Relaxed surfaces of TiNiCu2 (I4/mmm)

Miller indices refer to the conventional cell with roughly a = 3.6 Å, c = 7.5 Å. A slab's termination, or an adsorbate's site, needn't be the most stable one. Unless it was free, the lattice is the bulk crystal's, which may come from another functional.

A (112) slab (14 Cu, 7 Ni and 7 Ti atoms), relaxed in r2SCAN:
28
Lattice="4.5675 0 0 0 5.0712 0 0 0 27.354" pbc="T T F"
Cu 2.179 1.283 7.335
Cu 2.179 3.789 7.335
Ti 4.416 0 7.385
Ni 4.492 2.536 7.455
Ti 3.159 2.536 9.371
Ni 3.139 0 9.49
Cu 0.862 1.259 9.484
Cu 0.862 3.813 9.484
Ti 1.729 0 11.587
Cu 4.016 1.277 11.564
Ni 1.741 2.536 11.581
Cu 4.016 3.795 11.564
Ni 0.345 0 13.677
Cu 2.629 1.272 13.677
Ti 0.345 2.536 13.677
Cu 2.629 3.799 13.677
Ti 3.528 0 15.767
Cu 1.241 1.277 15.79
Ni 3.516 2.536 15.773
Cu 1.241 3.795 15.79
Ni 2.118 0 17.864
Cu 4.395 1.259 17.87
Cu 4.395 3.813 17.87
Ti 2.098 2.536 17.983
Ni 0.765 2.536 19.899
Ti 0.841 0 19.969
Cu 3.078 1.283 20.019
Cu 3.078 3.789 20.019

A (001) slab (8 Cu, 4 Ni and 4 Ti atoms), relaxed in r2SCAN with the first 8 atoms held:
16
Lattice="3.5858 0 0 0 3.5858 0 0 0 27.9968" pbc="T T F"
Cu 1.793 0 11.149
Cu 0 1.793 11.149
Ti 0 0 13.049
Ni 1.793 1.793 13.049
Cu 1.793 0 14.948
Cu 0 1.793 14.948
Ni 0 0 16.848
Ti 1.793 1.793 16.848
Cu 1.793 0 7.37
Cu 0 1.793 7.37
Ti 1.793 1.793 9.189
Ni 0 0 9.301
Cu 1.793 0 18.753
Cu 0 1.793 18.753
Ni 1.793 1.793 20.483
Ti 0 0 20.805

A (110) slab (12 Cu, 6 Ni and 6 Ti atoms), relaxed in r2SCAN with the first 8 atoms held:
24
Lattice="4.5675 0 0 -1.7523 4.218 0 0 0 28.6457" pbc="T T F"
Cu 2.284 0 12.421
Cu -0.876 2.109 12.421
Ti 0 0 13.689
Ni 1.408 2.109 13.689
Cu 2.284 0 14.957
Cu -0.876 2.109 14.957
Ni 0 0 16.225
Ti 1.408 2.109 16.225
Cu 2.284 0 7.419
Cu -0.876 2.109 7.419
Ni 1.408 2.109 8.537
Ti 0 0 8.689
Cu 2.284 0 9.91
Cu -0.876 2.109 9.91
Ti 1.408 2.109 11.096
Ni 0 0 11.188
Cu 2.284 0 17.498
Cu -0.876 2.109 17.498
Ti 0 0 18.79
Ni 1.408 2.109 18.791
Cu 2.284 0 20.075
Cu -0.876 2.109 20.075
Ni 0 0 21.06
Ti 1.408 2.109 21.168

A (111) slab (36 Cu, 18 Ni and 18 Ti atoms), relaxed in r2SCAN:
72
Lattice="5.0712 0 0 0 16.0201 0 0 0 25.5233" pbc="T T F"
Ti 0 15.813 7.507
Ni 2.536 15.837 7.592
Cu 1.275 5.78 8.043
Cu 3.796 5.78 8.043
Cu 1.279 13.677 8
Cu 3.792 13.677 8
Ti 2.536 3.579 8.63
Ni 0 3.677 8.649
Ti 0 11.483 8.639
Ni 2.536 11.565 8.676
Cu 1.258 1.416 9.063
Cu 3.813 1.416 9.063
Cu 1.301 9.314 9.093
Cu 3.77 9.314 9.093
Ni 2.536 7.171 9.735
Ti 2.536 15.201 9.733
Ti 0 7.172 9.818
Ni 0 15.224 9.782
Cu 1.28 4.989 10.427
Cu 3.792 4.989 10.427
Cu 1.259 13.002 10.403
Cu 3.812 13.002 10.403
Ti 0 2.794 10.873
Ti 2.536 10.783 10.866
Ni 2.536 2.769 10.968
Ni 0 10.778 10.971
Cu 1.273 0.602 11.546
Cu 3.798 0.602 11.546
Cu 1.273 8.61 11.562
Cu 3.798 8.61 11.562
Ti 2.536 6.442 12.116
Ni 0 6.408 12.209
Ti 0 14.426 12.174
Ni 2.536 14.413 12.181
Cu 1.265 4.202 12.762
Cu 3.806 4.202 12.762
Cu 1.283 12.212 12.762
Cu 3.788 12.212 12.762
Ni 0 1.995 13.315
Ti 0 9.997 13.35
Ni 2.536 10.011 13.342
Ti 2.536 1.962 13.408
Cu 1.273 7.802 13.977
Cu 3.798 7.802 13.977
Cu 1.273 15.814 13.961
Cu 3.798 15.814 13.961
Ni 2.536 5.634 14.555
Ni 0 13.645 14.553
Ti 0 5.609 14.65
Ti 2.536 13.64 14.657
Cu 1.28 3.414 15.096
Cu 3.792 3.414 15.096
Cu 1.259 11.421 15.12
Cu 3.812 11.421 15.12
Ti 0 1.232 15.706
Ni 0 9.199 15.742
Ni 2.536 1.232 15.789
Ti 2.536 9.222 15.79
Cu 1.301 15.11 16.43
Cu 3.77 15.11 16.43
Cu 1.258 6.987 16.46
Cu 3.813 6.987 16.46
Ni 2.536 12.858 16.847
Ni 0 4.726 16.874
Ti 2.536 4.824 16.893
Ti 0 12.94 16.884
Cu 1.275 2.623 17.48
Cu 3.796 2.623 17.48
Cu 1.279 10.746 17.524
Cu 3.792 10.746 17.524
Ni 2.536 8.587 17.931
Ti 0 8.61 18.017
